Relaxed structures: GaAs0.875P0.125/In0.0625Ga0.9375As on In0.0625Al0.9375As(001)

Each layer is strained to the substrate's lattice, and an alloy is one quasirandom cell.

Bulk GaAs0.875P0.125, strained in its (001) plane (GaAs0.875P0.125), relaxed in r2SCAN+rVV10:
{"group": "C2", "cell": {"a": 11.384, "b": 11.384, "c": 11.126, "beta": 90.0}, "sites": [["As", "4c", 0.1241, 0.6251, 0.6261], ["As", "4c", 0.1249, 0.874, 0.3738], ["As", "4c", 0.125, 0.3759, 0.8762], ["As", "4c", 0.1251, 0.376, 0.3739], ["As", "4c", 0.1251, 0.8741, 0.876], ["As", "4c", 0.126, 0.1251, 0.1239], ["As", "4c", 0.126, 0.1249, 0.6261], ["Ga", "2a", 0, 0.5055, 0], ["Ga", "2a", 0, 0.9997, 0], ["Ga", "2b", 0, 0.5, 0.5], ["Ga", "2b", 0, 0.9991, 0.5], ["Ga", "4c", 0.0003, 0.2506, 0.2491], ["Ga", "4c", 0.0028, 0.7472, 0.2464], ["Ga", "4c", 0.2466, 0.5024, 0.2455], ["Ga", "4c", 0.247, 0.7473, 0.0034], ["Ga", "4c", 0.2495, 0.7504, 0.5008], ["Ga", "4c", 0.2498, 0.4998, 0.7501], ["P", "4c", 0.124, 0.625, 0.1238]]}

Bulk In0.0625Ga0.9375As, strained in its (001) plane (In0.0625Ga0.9375As), relaxed in r2SCAN+rVV10:
{"group": "P-4m2", "cell": {"a": 8.05, "c": 11.331}, "sites": [["As", "4j", 0, 0.2501, 0.3751], ["As", "4j", 0, 0.2612, 0.8677], ["As", "4k", 0.2499, 0.5, 0.125], ["As", "4k", 0.2517, 0.5, 0.6228], ["Ga", "1b", 0.5, 0.5, 0], ["Ga", "1c", 0.5, 0.5, 0.5], ["Ga", "1d", 0, 0, 0.5], ["Ga", "2g", 0, 0.5, 0.4998], ["Ga", "2g", 0, 0.5, 0.9995], ["Ga", "8l", 0.2519, 0.2521, 0.2522], ["In", "1a", 0, 0, 0]]}

A superlattice of the two layers (45 As, 46 Ga, 2 In and 3 P atoms), relaxed in r2SCAN:
96
Lattice="8.0497 0 0 0 8.0497 0 0 0 33.6838" pbc="T T T"
Ga 4.03 0.001 0.674
Ga 8.046 0.001 0.66
Ga 8.001 4.024 0.708
Ga 4.076 4.023 0.758
As 2.008 0.002 2.064
As 6.043 0.002 2.073
As 2.001 4.023 2.08
P 6.05 4.023 2.091
Ga 6.046 2.055 3.444
Ga 6.042 5.995 3.437
Ga 2.005 2.012 3.472
Ga 2.009 6.038 3.463
As 4.031 2.018 4.848
As 4.031 6.031 4.846
As 8.044 2.017 4.873
As 8.045 6.033 4.854
Ga 4.031 0 6.245
Ga 0.002 4.035 6.269
Ga 4.024 4.025 6.253
Ga 8.045 8.039 6.26
As 2.02 4.032 7.662
As 6.03 4.034 7.658
As 2.019 8.042 7.657
As 6.032 8.041 7.653
Ga 2.013 2.016 9.05
Ga 6.038 2.009 9.034
Ga 2.057 6.033 9.08
Ga 5.994 6.041 9.07
As 4.034 2.009 10.43
As 8.041 2.018 10.445
P 4.033 6.039 10.423
As 8.043 6.032 10.439
Ga 4.07 4.072 11.772
Ga 4.028 7.999 11.782
Ga 8.047 8.045 11.829
Ga 8.002 4.03 11.857
As 2.046 4.034 13.162
P 6.001 4.037 13.164
As 2.026 8.039 13.207
As 6.023 8.04 13.209
Ga 5.999 2.079 14.53
Ga 2.047 2.035 14.571
Ga 2.034 6.014 14.592
Ga 6.015 5.972 14.555
As 8.038 2.117 15.89
As 8.04 5.936 15.92
As 4.034 2.022 16.011
As 4.034 6.028 16.016
Ga 4.035 0.001 17.42
In 8.034 0.01 17.39
Ga 4.025 4.024 17.433
Ga 8.048 4.019 17.412
As 2.007 4.022 18.834
As 6.041 4.022 18.837
As 2.093 0.003 18.89
As 5.951 0.002 18.915
Ga 2.025 2.023 20.265
Ga 6.023 2.028 20.275
Ga 2.023 6.027 20.259
Ga 6.024 6.021 20.269
As 0.001 2.011 21.661
As 4.022 2.023 21.681
As 0.001 6.039 21.658
As 4.022 6.026 21.676
Ga 0 0 23.072
Ga 0.001 4.026 23.067
Ga 4.023 4.026 23.068
Ga 4.024 8.049 23.074
As 2.013 0 24.483
As 6.036 0 24.483
As 2.025 4.026 24.461
As 6.023 4.026 24.461
Ga 2.028 2.027 25.872
Ga 6.021 2.025 25.874
Ga 2.028 6.023 25.873
Ga 6.021 6.025 25.875
As 0.002 2.097 27.232
As 0.002 5.953 27.233
As 4.023 2.009 27.312
As 4.023 6.041 27.312
In 0.009 0 28.742
Ga 4.02 0 28.737
Ga 0 4.025 28.715
Ga 4.025 4.025 28.718
As 2.014 4.025 30.13
As 6.037 4.025 30.128
As 5.944 0 30.225
As 2.109 0 30.251
Ga 2.034 2.049 31.591
Ga 6.018 2.034 31.571
Ga 2.033 6 31.591
Ga 6.019 6.015 31.573
As 4.036 2.047 33.004
As 8.041 2.026 32.96
As 4.036 6.002 33.007
As 8.041 6.023 32.962
